Relaxed surfaces of Mg2Mo3O8 (P63mc)

Miller indices refer to the conventional cell with roughly a = 5.8 Å, c = 9.9 Å. A slab's termination, or an adsorbate's site, needn't be the most stable one. Unless it was free, the lattice is the bulk crystal's, which may come from another functional.

A (0001) slab (8 Mg, 12 Mo and 32 O atoms), relaxed in r2SCAN with the first 26 atoms held:
52
Lattice="5.7536 0 0 -2.8768 4.9828 0 0 0 33.7878" pbc="T T F"
Mg 2.877 1.661 12.252
O 1.445 0.834 13.46
O 4.309 0.834 13.46
O 2.877 3.315 13.46
O 0 3.322 13.573
Mo 0 1.45 14.621
Mo -1.621 4.258 14.621
Mo 1.621 4.258 14.621
O -1.331 2.554 15.775
O 1.331 2.554 15.775
O 0 4.858 15.775
O 0 0 16.035
Mg 2.877 1.661 16.574
Mg 0 3.322 17.214
O 0 1.668 18.422
O -1.432 4.149 18.422
O 1.432 4.149 18.422
O 2.877 1.661 18.535
Mo 1.256 0.725 19.583
Mo 4.498 0.725 19.583
Mo 2.877 3.533 19.583
O 2.877 0.125 20.737
O 1.546 2.429 20.737
O 4.207 2.429 20.737
O 0 0 20.997
Mg 0 3.322 21.536
Mg 0 3.322 7.773
O 0 1.578 8.381
O -1.51 4.194 8.381
O 1.51 4.194 8.381
O 2.877 1.661 8.674
Mo 1.266 0.731 9.647
Mo 4.487 0.731 9.647
Mo 2.877 3.521 9.647
O 2.877 0.098 10.783
O 1.524 2.442 10.783
O 4.23 2.442 10.783
O 0 0 11.058
Mg 0 3.322 11.641
Mg 2.877 1.661 22.208
O 1.427 0.824 23.376
O 4.327 0.824 23.376
O 2.877 3.335 23.376
O 0 3.322 23.489
Mo 0 1.468 24.562
Mo -1.606 4.249 24.562
Mo 1.606 4.249 24.562
O -1.347 2.544 25.609
O 1.347 2.544 25.609
O 0 4.877 25.609
O 0 0 25.993
Mg 2.877 1.661 26.223

A (11-20) slab (16 Mg, 24 Mo and 64 O atoms), relaxed in r2SCAN:
104
Lattice="9.9235 0 0 0 9.9656 0 0 0 26.0996" pbc="T T F"
O 6.499 0.647 7.201
O 1.537 9.319 7.201
O 9.237 1.795 7.67
O 4.275 8.171 7.67
Mo 0.591 0.395 8.389
Mo 5.553 9.571 8.389
O 1.663 1.991 8.572
O 6.625 7.975 8.572
O 3.799 0.353 8.719
Mo 7.563 1.31 8.726
Mg 0.145 3.296 8.725
Mg 5.107 6.669 8.725
Mo 2.601 8.656 8.726
O 8.761 9.613 8.719
O 6.629 3.052 8.789
O 1.667 6.914 8.789
O 8.826 4.796 8.903
O 3.864 5.17 8.903
Mg 4.957 3.732 9.569
Mg 9.918 6.233 9.569
Mo 2.415 0.871 10.013
Mo 7.377 9.095 10.013
O 6.072 0.71 10.091
O 8.715 2.399 10.119
O 1.358 4.342 10.051
O 6.32 5.623 10.051
O 3.753 7.567 10.119
O 1.11 9.255 10.091
Mo 7.64 4.164 10.255
Mo 2.679 5.802 10.255
O 3.657 2.535 10.363
O 8.618 7.43 10.363
O 6.279 3.241 11.497
O 1.317 6.724 11.497
O 3.542 0.182 11.638
O 1.382 1.733 11.605
Mo 2.454 3.628 11.564
Mo 7.416 6.337 11.564
O 6.344 8.233 11.605
O 8.503 9.784 11.638
Mg 5.044 1.62 11.671
Mg 9.358 1.555 11.722
O 3.931 5.01 11.652
O 8.892 4.955 11.652
Mg 0.082 8.345 11.671
Mg 4.396 8.411 11.722
Mo 7.406 4.175 12.819
Mo 2.444 5.79 12.819
O 3.57 2.482 12.939
O 8.531 7.483 12.939
O 1.267 4.244 13.001
O 6.229 5.722 13.001
O 6.229 0.739 13.098
O 1.267 9.226 13.098
O 8.531 2.501 13.16
O 3.57 7.465 13.16
Mo 2.444 0.807 13.28
Mo 7.406 9.158 13.28
O 3.931 0.028 14.448
Mg 0.082 3.363 14.429
Mg 4.396 3.428 14.378
Mg 9.358 6.537 14.378
Mg 5.044 6.603 14.429
O 8.892 9.938 14.448
Mo 7.416 1.354 14.536
O 6.344 3.25 14.495
O 8.503 4.801 14.461
O 3.542 5.165 14.461
O 1.382 6.715 14.495
Mo 2.454 8.611 14.536
O 1.317 1.742 14.603
O 6.279 8.224 14.603
O 8.618 2.448 15.736
O 3.657 7.518 15.736
Mo 2.679 0.819 15.844
Mo 7.64 9.146 15.844
O 6.32 0.641 16.048
O 3.753 2.584 15.98
O 1.11 4.273 16.008
O 6.072 5.693 16.008
O 8.715 7.382 15.98
O 1.358 9.325 16.048
Mo 7.377 4.112 16.086
Mo 2.415 5.854 16.086
Mg 9.918 1.251 16.531
Mg 4.957 8.715 16.531
O 3.864 0.187 17.197
O 8.826 9.778 17.197
O 1.667 1.931 17.311
O 6.629 8.034 17.311
Mg 5.107 1.687 17.374
Mo 2.601 3.673 17.373
O 8.761 4.63 17.381
O 3.799 5.336 17.381
Mo 7.563 6.293 17.373
Mg 0.145 8.279 17.374
O 6.625 2.992 17.528
O 1.663 6.973 17.528
Mo 5.553 4.588 17.71
Mo 0.591 5.377 17.71
O 4.275 3.188 18.43
O 9.237 6.778 18.43
O 1.537 4.336 18.898
O 6.499 5.63 18.898

A (10-13) slab (20 Mg, 30 Mo and 80 O atoms), relaxed in r2SCAN with the first 53 atoms held:
130
Lattice="5.7536 0 0 2.8768 17.9424 0 0 0 30.0492" pbc="T T F"
Mo 2.877 3.919 12.512
Mo 2.877 12.55 12.738
O 5.754 10.354 12.802
O 5.754 14.5 12.828
O 1.546 5.477 12.862
O 4.207 5.477 12.862
O 2.877 10.411 12.9
O 2.877 14.54 13.114
Mg 5.754 16.575 13.177
O 2.877 0.679 13.269
O 5.754 0.748 13.359
Mg 2.877 6.912 13.636
Mo 1.621 2.107 13.715
Mo 4.132 2.107 13.715
Mg 5.754 5.175 14.022
O 1.445 8.27 14.186
O 4.309 8.27 14.186
O 5.754 3.245 14.344
Mo 4.498 10.211 14.291
Mo 7.009 10.211 14.291
O 4.207 12.269 14.309
O 7.3 12.269 14.309
O 2.877 3.493 14.492
Mg 5.754 13.454 14.481
O 4.321 16.555 14.641
O 7.186 16.555 14.641
Mo 2.877 17.71 15.268
Mo 5.754 8.399 15.494
O 1.331 1.325 15.618
O 4.423 1.325 15.618
O 2.877 6.203 15.558
O 2.877 10.349 15.584
O 5.754 6.259 15.655
O 5.754 10.389 15.869
Mg 2.877 12.424 15.933
O 2.877 14.47 16.025
O 5.754 14.539 16.115
Mg 5.754 2.761 16.392
Mo 4.132 15.898 16.471
Mo 7.375 15.898 16.471
Mg 2.877 1.024 16.778
O 1.432 4.118 16.941
O 4.321 4.118 16.941
Mo 1.621 6.059 17.047
Mo 4.132 6.059 17.047
O 1.331 8.117 17.065
O 4.423 8.117 17.065
O 5.754 17.037 17.1
Mg 2.877 9.303 17.237
O 2.877 17.284 17.247
O 4.309 12.404 17.397
O 7.198 12.404 17.397
Mo 5.754 13.559 18.024
O 2.877 0.832 7.361
Mg 2.877 15.545 8.55
O 4.364 16.67 8.584
O 7.143 16.67 8.584
Mo 1.677 0.765 8.842
Mo 4.077 0.765 8.842
O 1.396 2.629 8.889
O 4.357 2.629 8.889
Mg 2.877 3.82 9.071
O 1.407 7.025 9.207
O 4.347 7.025 9.207
Mo 5.754 8.258 9.908
O 2.877 14.401 10.021
Mo 5.754 16.698 9.962
O 5.754 0.706 10.067
O 4.482 9.682 10.149
O 7.026 9.682 10.149
O 5.754 14.612 10.186
O 2.877 0.751 10.436
Mg 5.754 2.87 10.378
O 5.754 4.881 10.474
O 2.877 4.934 10.608
Mo 1.257 6.316 10.943
Mo 4.497 6.316 10.943
Mg 5.754 11.02 10.909
Mg 2.877 9.357 11.148
O 4.328 12.419 11.419
O 7.179 12.419 11.419
Mo 4.152 14.349 11.528
Mo 7.355 14.349 11.528
O 4.409 16.422 11.52
O 7.098 16.422 11.52
O 2.877 7.433 11.635
Mg 2.877 17.629 11.722
O 5.754 7.703 11.786
O 1.427 2.759 11.889
O 4.326 2.759 11.889
Mo 2.877 4.249 18.228
O 5.754 2.088 18.349
O 5.754 6.209 18.319
O 2.877 2.124 18.417
O 4.417 15.127 18.413
O 7.09 15.127 18.413
O 2.877 6.226 18.634
Mg 5.754 8.299 18.626
O 5.754 10.33 18.788
O 2.877 10.371 18.89
Mg 5.754 16.553 19.014
Mo 4.48 11.766 19.239
Mo 7.028 11.766 19.239
Mg 2.877 14.799 19.659
O 4.37 17.87 19.663
O 7.137 17.87 19.663
Mo 1.271 1.916 19.837
Mo 4.483 1.916 19.837
O 1.522 4.012 19.847
O 4.232 4.012 19.847
O 2.877 12.849 19.791
Mg 5.754 5.196 19.956
O 5.754 13.159 20.02
O 1.441 8.154 20.113
O 4.313 8.154 20.113
Mo 2.877 9.457 20.806
Mo 2.877 17.896 20.813
O 2.877 2.123 21.087
O 4.252 10.823 21.106
O 7.256 10.823 21.106
O 2.877 16.073 21.164
Mg 2.877 4.134 21.254
O 5.754 1.91 21.45
O 5.754 6.287 21.568
O 2.877 6.05 21.909
Mo 1.576 7.572 21.866
Mo 4.177 7.572 21.866
Mg 5.754 10.411 22.152
O 5.754 8.552 22.712
O 2.877 8.858 22.794

A (10-12) slab (16 Mg, 24 Mo and 64 O atoms), relaxed in r2SCAN with the first 40 atoms held:
104
Lattice="5.7536 0 0 0 14.0638 0 0 0 28.7285" pbc="T T F"
O 1.546 7.848 11.821
O 4.207 7.848 11.821
O 1.546 0.728 11.909
O 4.207 0.728 11.909
Mg 2.877 9.407 12.298
Mo 1.256 12.77 12.294
Mo 4.498 12.77 12.294
O 1.445 10.846 12.571
O 4.309 10.846 12.571
Mg 0 7.779 13.017
O 2.877 3.223 13.16
O 0 3.308 13.235
Mo 1.621 4.711 13.317
Mo 4.132 4.711 13.317
Mg 2.877 1.198 13.47
O 2.877 13.158 13.535
O 0 5.95 13.711
O 2.877 6.222 13.807
Mo 0 11.229 13.829
O 0 13.254 13.807
O 2.877 9.088 14.322
O 0 9.162 14.407
O 1.445 1.465 14.91
O 4.309 1.465 14.91
Mo 0 2.721 15.299
O 1.331 4.317 15.337
O 4.423 4.317 15.337
O 1.331 11.261 15.425
O 4.423 11.261 15.425
Mg 2.877 12.457 15.361
Mg 0 5.876 15.814
Mo 1.621 9.239 15.81
Mo 4.132 9.239 15.81
O 1.432 7.315 16.087
O 4.321 7.315 16.087
Mg 2.877 4.248 16.533
O 0 13.756 16.676
Mo 1.256 1.18 16.833
Mo 4.498 1.18 16.833
O 2.877 13.841 16.751
O 2.877 2.154 7.346
O 1.41 8.71 7.957
O 4.344 8.71 7.957
Mo 0 10.067 8.406
O 1.268 11.475 8.361
O 4.486 11.475 8.361
O 1.394 4.24 8.482
O 4.36 4.24 8.482
Mg 2.877 5.416 8.453
Mo 1.672 2.385 8.808
Mo 4.082 2.385 8.808
Mg 0 12.997 8.841
O 1.43 0.371 9.02
O 4.324 0.371 9.02
Mg 2.877 11.324 9.399
O 0 6.792 9.581
O 2.877 6.88 9.698
Mo 1.254 8.287 9.774
Mo 4.5 8.287 9.774
Mg 0 4.76 9.873
O 0 2.639 10.027
O 2.877 9.522 10.239
Mo 2.877 0.678 10.273
O 0 9.828 10.334
O 2.877 2.719 10.363
O 0 12.634 10.823
O 2.877 12.681 10.884
O 1.428 5.009 11.402
O 4.325 5.009 11.402
Mg 0 1.92 11.817
Mo 2.877 6.275 11.786
Mg 0 11.725 16.915
O 0 9.637 17.03
O 2.877 2.413 17.225
O 0 2.692 17.325
Mo 2.877 7.698 17.326
O 2.877 9.717 17.335
O 0 5.606 17.873
O 2.877 5.649 17.929
O 1.438 11.94 18.376
O 4.316 11.94 18.376
Mg 0 8.971 18.834
Mo 2.877 13.287 18.838
O 1.534 0.779 18.929
O 4.22 0.779 18.929
O 1.523 7.793 18.959
O 4.231 7.793 18.959
Mg 2.877 2.342 19.21
Mo 1.272 5.733 19.367
Mo 4.482 5.733 19.367
O 1.498 3.746 19.593
O 4.256 3.746 19.593
Mg 0 0.727 20.236
O 0 10.375 20.178
Mo 1.544 11.723 20.226
Mo 4.21 11.723 20.226
Mg 2.877 8.223 20.31
O 2.877 6.197 20.543
O 2.877 10.261 20.586
Mo 0 4.008 20.716
O 0 6.052 20.946
O 0 12.846 20.854
O 2.877 13.147 20.876
O 0 2.275 21.412
